Relaxed crystal structures

Rh3Al4 (R-3m), relaxed in r2SCAN:
{"group": "R-3m", "cell": {"a": 4.187, "c": 20.204}, "sites": [["Rh", "3a", 0, 0, 0], ["Rh", "6c", 0, 0, 0.2527], ["Al", "6c", 0, 0, 0.1291], ["Al", "6c", 0, 0, 0.3815]]}

NiRh3Al4 (P4/mmm), relaxed in r2SCAN:
{"group": "P4/mmm", "cell": {"a": 2.968, "c": 11.682}, "sites": [["Ni", "1a", 0, 0, 0], ["Rh", "1b", 0, 0, 0.5], ["Rh", "2g", 0, 0, 0.244], ["Al", "2h", 0.5, 0.5, 0.1165], ["Al", "2h", 0.5, 0.5, 0.3717]]}
